Relaxed structures: amorphous Co60Ta20Zr20

A learned potential made each cell by melting and quenching, and DFT then relaxed it at 0 K.

A cell of the glass, with its volume free (Co60Ta20Zr20), relaxed in r2SCAN:
100
Lattice="11.2966 0 0 0 11.2966 0 0 0 11.2966" pbc="T T T"
Co 9.892 0.276 0.043
Co 5.753 11.191 0.039
Zr 1.494 5.268 0.276
Ta 3.185 0.079 0.418
Co 8.831 3.81 0.387
Co 0.06 7.592 0.404
Co 3.897 6.613 0.585
Ta 5.204 2.24 0.73
Co 2.542 2.621 0.652
Zr 6.564 5.102 0.796
Co 0.872 0.765 0.944
Co 3.638 9.116 1.312
Co 7.056 9.009 1.504
Co 1.114 9.634 1.467
Zr 10.182 5.911 1.899
Zr 9.825 9.112 1.919
Zr 8.092 0.434 1.954
Co 7.182 2.788 2.205
Ta 10.189 2.758 2.185
Co 7.663 6.94 2.438
Co 3.467 1.52 2.527
Zr 3.507 4.516 2.499
Ta 5.219 7.429 2.501
Ta 2.09 7.517 2.511
Co 10.757 0.089 2.566
Zr 5.204 10.914 2.579
Co 1.271 2.269 2.745
Co 0.869 4.598 2.895
Co 8.279 4.648 2.995
Co 5.868 4.778 3.266
Ta 2.186 10.829 3.35
Co 5.325 2.425 3.602
Co 3.996 9.011 3.83
Co 0.16 7.105 3.933
Co 8.862 2.132 4.033
Zr 7.231 9.244 4.232
Co 6.795 0.783 4.423
Co 4.106 6.415 4.359
Co 8.992 7.045 4.384
Co 9.058 11.043 4.47
Ta 10.129 4.631 4.581
Ta 11.19 9.559 4.579
Ta 11.13 1.239 4.723
Co 6.769 6.209 4.774
Zr 2.983 2.238 5.037
Ta 1.83 5.537 4.96
Co 0.776 3.357 5.243
Ta 7.233 3.534 5.154
Co 4.634 4.313 5.304
Co 5.344 8.031 5.607
Zr 2.443 8.383 5.707
Zr 4.599 10.811 5.681
Co 1.655 11.156 5.758
Co 9.292 9.362 6.117
Co 5.567 1.914 6.209
Ta 10.705 7.124 6.308
Co 9.756 2.79 6.386
Co 8.666 5.128 6.467
Co 3.885 6.085 6.654
Ta 7.808 7.614 6.701
Zr 8.098 0.804 6.773
Co 10.682 0.003 6.881
Co 6.807 9.916 6.949
Co 11.224 4.797 6.95
Co 2.411 4.137 7.097
Co 1.599 6.486 7.335
Co 0.368 9.139 7.337
Co 3.176 1.569 7.426
Zr 6.224 5.486 7.537
Ta 0.738 2.2 7.575
Co 4.66 3.516 7.574
Co 7.267 3.057 7.841
Zr 4.862 8.489 7.995
Ta 2.407 10.639 7.957
Co 9.287 6.438 8.445
Ta 9.604 3.882 8.618
Zr 9.248 9.553 8.626
Co 2.291 8.32 8.694
Co 9.92 1.251 8.793
Zr 5.059 0.858 8.892
Co 0.953 4.635 9.049
Co 7.159 7.648 9.075
Ta 3.285 6.056 9.18
Co 6.676 10.192 9.227
Ta 0.17 7.1 9.3
Ta 2.904 3.186 9.516
Co 5.743 3.611 9.681
Co 1.977 0.966 9.76
Co 7.684 5.046 9.756
Co 5.501 6.194 10.037
Co 3.759 9.87 9.953
Zr 7.816 1.728 10.322
Zr 0.497 10.114 10.335
Zr 0.024 2.564 10.642
Co 10.274 5.241 10.636
Ta 5.524 8.486 10.942
Zr 8.681 7.355 10.961
Co 2.295 8.047 10.986
Co 8.098 10.088 11.019
Co 4.164 4.435 11.183

A cell of the glass, with its volume free (Co60Ta20Zr20), relaxed in r2SCAN:
100
Lattice="11.2838 0 0 0 11.2838 0 0 0 11.2838" pbc="T T T"
Co 2.067 2.419 0.035
Co 0.079 4.284 0.025
Co 10.205 8.144 0.027
Co 4.71 5.57 0.096
Co 1.495 11.132 0.087
Ta 10.909 1.808 0.194
Co 3.449 9.721 0.236
Ta 5.643 7.897 0.341
Co 8.654 0.648 0.444
Co 1.228 8.606 0.595
Ta 2.444 4.792 0.973
Zr 9.417 5.884 1.001
Co 8.858 3.234 1.247
Co 0.785 6.47 1.28
Ta 10.723 10.371 1.285
Co 6.423 4.035 1.422
Co 6.965 6.307 1.61
Ta 3.416 0.739 1.696
Zr 8.141 8.905 1.74
Co 4.076 3.085 1.969
Zr 6.498 1.636 2.117
Ta 3.134 7.814 2.056
Co 5.051 10.046 2.13
Co 0.924 1.193 2.182
Co 2.078 10.037 2.254
Zr 11.25 3.901 2.614
Ta 4.721 5.515 2.71
Zr 9.512 1.254 3.062
Zr 11.094 7.885 3.147
Co 5.884 8.106 3.114
Ta 7.957 4.221 3.436
Co 8.431 6.803 3.437
Co 2.051 5.896 3.513
Co 9.602 9.9 3.658
Co 4.763 1.101 3.984
Co 5.479 3.557 3.986
Zr 2.726 2.822 4.08
Co 2.008 8.453 4.17
Zr 6.962 10.606 4.16
Co 10.304 5.657 4.277
Zr 0.852 10.817 4.322
Co 0.309 2.017 4.354
Co 6.371 6.161 4.424
Ta 3.948 10 4.381
Co 7.441 1.96 4.557
Co 4.087 7.383 4.566
Co 0.926 4.545 5.181
Ta 3.862 5.277 5.576
Zr 8.421 8.196 5.646
Co 5.856 8.645 5.563
Co 8.448 5.574 5.744
Zr 9.879 3.3 5.812
Co 1.718 6.891 5.789
Co 11.183 8.75 5.86
Co 3.163 0.626 5.977
Zr 9.621 11.23 6.084
Ta 6.611 4.061 6.208
Co 2.233 9.482 6.233
Co 4.226 3.066 6.34
Ta 5.633 1.156 6.412
Ta 1.11 1.622 6.692
Co 5.925 6.544 6.675
Co 7.246 10.576 6.712
Co 7.978 1.91 6.765
Co 4.774 10.121 6.937
Zr 10.802 6.196 7.007
Co 2.06 4.127 7.056
Ta 3.938 7.808 7.3
Co 0.264 10.61 7.606
Co 1.196 8.194 7.932
Co 2.174 6.125 8.038
Co 10.257 1.556 8.129
Co 8.48 3.804 8.148
Ta 7.847 6.293 8.071
Ta 3.253 2.305 8.486
Co 6.159 2.912 8.484
Ta 4.619 4.951 8.459
Ta 6.748 9.014 8.469
Zr 2.706 10.523 8.467
Zr 9.72 8.751 8.585
Co 5.33 0.398 8.72
Zr 7.959 0.739 8.95
Zr 0.297 3.595 8.893
Co 5.657 6.939 9.287
Co 1.118 1.031 9.36
Co 4.645 9.311 9.457
Co 9.638 5.675 9.623
Co 2.62 4.495 9.826
Co 0.708 9.391 9.846
Co 10.438 11.074 9.925
Ta 0.459 6.542 10.021
Co 9.253 3.353 10.227
Zr 3.094 7.353 10.204
Co 3.556 0.612 10.4
Ta 7.037 4.927 10.418
Co 7.902 7.489 10.526
Co 8.438 9.876 10.588
Co 7.292 2.342 10.94
Zr 4.781 2.838 10.866
Zr 5.988 10.903 11.077

A cell of the glass, with its volume free (Co60Ta20Zr20), relaxed in r2SCAN:
100
Lattice="11.2717 0 0 0 11.2717 0 0 0 11.2717" pbc="T T T"
Co 2.065 0.291 0.001
Co 5.189 7.553 0.023
Co 10.491 4.467 0.242
Co 7.748 7.721 0.327
Co 4.723 0.15 0.426
Co 8.208 4.384 0.66
Co 1.772 4.352 1.044
Co 3.5 9.271 0.979
Zr 2.984 6.629 1.056
Co 4.686 4.626 1.241
Ta 3.699 2.246 1.266
Co 0.275 6.454 1.326
Zr 10.477 0.148 1.382
Co 10.293 8.574 1.428
Co 9.198 6.342 1.534
Zr 7.119 0.523 1.669
Co 6.777 2.988 1.766
Co 9.162 2.325 1.916
Co 5.859 9.085 1.937
Ta 6.355 6.396 2.129
Co 1.285 2.063 2.253
Co 1.163 8.528 2.283
Zr 2.129 10.964 2.459
Ta 8.247 8.942 2.583
Co 4.669 10.993 2.742
Zr 10.914 4.027 2.858
Co 8.29 4.515 2.919
Co 1.687 6.336 3.218
Ta 2.691 4.119 3.295
Zr 3.851 8.308 3.385
Co 8.564 0.015 3.738
Co 3.614 1.738 3.72
Ta 5.501 3.58 3.671
Co 8.368 6.66 3.737
Co 10.813 1.134 3.789
Co 4.524 5.842 3.884
Co 6.13 1.296 4.029
Ta 10.871 9.874 3.989
Zr 10.736 6.992 4.206
Ta 8.419 2.492 4.346
Co 6.356 7.534 4.449
Co 1.651 8.737 4.829
Zr 6.329 10.131 4.78
Co 7.138 5.081 4.91
Ta 1.528 1.962 5.032
Co 8.745 8.879 5.004
Co 0.877 4.475 5.069
Co 9.527 4.862 5.083
Ta 3.17 10.641 5.139
Co 3.637 3.773 5.629
Zr 2.448 6.317 5.646
Co 10.625 2.787 5.818
Co 4.233 8.446 5.875
Ta 9.648 0.201 6.032
Co 6.423 3.326 6.136
Co 7.383 0.984 6.225
Co 0.801 10.786 6.226
Zr 4.788 1.492 6.258
Co 10.77 8.495 6.399
Ta 8.342 6.736 6.486
Zr 5.3 5.858 6.621
Co 6.454 8.31 6.744
Co 2.429 1.252 7.193
Zr 8.721 3.396 7.319
Zr 11.054 5.762 7.265
Co 8.474 9.432 7.32
Ta 2.087 8.77 7.37
Co 3.912 10.495 7.411
Zr 2.118 3.782 7.842
Ta 11.257 1.646 8.009
Co 4.665 3.578 8.064
Co 2.437 6.358 8.148
Zr 6.362 10.561 8.141
Co 4.508 7.88 8.199
Co 6.664 2.017 8.323
Ta 10.77 10.028 8.312
Co 8.803 0.584 8.431
Co 6.803 4.791 8.485
Co 9.443 7.697 8.582
Co 1.776 10.938 8.789
Co 0.481 7.78 9.008
Co 10.813 3.797 9.055
Ta 6.855 7.563 9.065
Zr 3.733 1.429 9.46
Ta 8.92 5.435 9.606
Ta 4.429 5.722 9.623
Zr 3.97 9.706 9.885
Co 2.691 7.657 10.066
Co 11.031 0.297 10.168
Ta 1.058 5.556 10.17
Co 6.578 0.585 10.265
Co 3.229 3.753 10.434
Zr 8.777 9.875 10.435
Zr 9.026 2.18 10.477
Zr 5.969 3.224 10.583
Co 10.287 7.225 10.768
Ta 0.939 2.516 10.877
Co 6.643 5.682 10.899
Co 6.399 9.671 11.004
Ta 0.971 9.231 11.084

A cell of the glass, with its volume free (Co60Ta20Zr20), relaxed in r2SCAN:
100
Lattice="11.302 0 0 0 11.302 0 0 0 11.302" pbc="T T T"
Co 2.152 3.835 0.095
Ta 7.027 6.71 0.118
Co 5.866 1.193 0.184
Zr 7.014 9.94 0.362
Ta 10.351 3.277 0.471
Co 0.008 7.609 0.528
Zr 10.409 10.213 0.484
Ta 7.389 3.989 0.564
Co 0.463 5.329 0.648
Co 8.928 8.088 0.846
Ta 4.324 2.973 0.936
Co 2.418 6.922 0.881
Co 3.591 10.96 1.005
Zr 4.568 8.38 1.223
Ta 8.179 1.161 1.274
Co 1.086 0.062 1.368
Ta 9.607 5.929 1.93
Co 10.41 1.348 2.208
Zr 1.744 9.103 2.207
Ta 5.19 5.427 2.316
Co 6.451 2.745 2.41
Ta 2.376 4.914 2.389
Co 8.728 10.222 2.43
Zr 1.762 1.983 2.579
Co 7.425 7.769 2.586
Ta 5.08 0.672 2.702
Co 0.021 3.979 2.661
Co 10.324 8.347 2.774
Co 7.432 5.264 2.913
Co 0.63 6.672 3.023
Ta 8.896 3.324 3.085
Co 6.466 9.876 3.133
Co 4.073 3.241 3.326
Co 3.149 7.131 3.373
Co 4.203 9.391 3.737
Co 2.743 11.212 3.706
Co 5.598 7.196 4.034
Zr 11.003 10.755 3.975
Co 8.61 8.799 4.341
Zr 7.974 0.642 4.444
Co 10.777 2.279 4.467
Co 1.794 3.632 4.549
Co 1.633 8.726 4.686
Zr 6.269 3.432 4.835
Zr 10.891 5.02 4.975
Ta 3.812 5.205 5.01
Co 10.818 7.879 5.025
Co 5.3 0.346 5.157
Zr 7.989 6.297 5.222
Co 3.766 2.241 5.412
Co 1.704 6.306 5.374
Co 8.815 3.476 5.505
Co 3.704 7.783 5.603
Ta 1.445 1.371 5.655
Zr 6.311 9.203 5.717
Ta 3.227 10.285 5.979
Co 10.018 0.878 6.303
Co 5.566 6.397 6.431
Co 0.682 10.505 6.497
Zr 9.451 9.592 6.803
Co 5.744 1.87 6.936
Co 7.308 11.294 6.911
Co 10.826 3.194 6.959
Ta 1.908 3.929 7.044
Co 9.977 7.033 6.973
Co 4.563 4.041 7.12
Co 6.856 4.554 7.159
Zr 1.44 8.117 7.34
Co 9.192 4.918 7.452
Co 5.036 10.857 7.508
Zr 8.206 2.309 7.559
Co 3.182 6.069 7.583
Co 0.25 5.608 7.779
Ta 3.477 1.572 7.878
Ta 4.545 8.378 7.902
Zr 7.525 7.165 8.241
Ta 0.383 1.303 8.281
Co 2.47 10.722 8.363
Co 6.81 9.685 8.602
Co 5.269 5.862 8.781
Co 11.22 10.198 8.831
Co 6.355 0.744 9.089
Co 9.769 3.371 9.237
Co 10.938 7.968 9.168
Co 3.179 3.88 9.28
Zr 8.853 11.284 9.336
Zr 5.653 3.162 9.422
Co 0.713 3.661 9.472
Co 7.681 4.675 9.463
Ta 1.539 6.175 9.817
Co 3.478 7.601 9.862
Co 8.894 8.726 9.907
Ta 4.519 10.619 10.005
Zr 9.797 5.918 10.139
Co 5.785 8.2 10.093
Co 8.109 2.228 10.347
Zr 1.819 9.278 10.5
Co 10.834 1.193 10.641
Zr 2.178 1.309 10.691
Ta 4.285 5.574 11.01
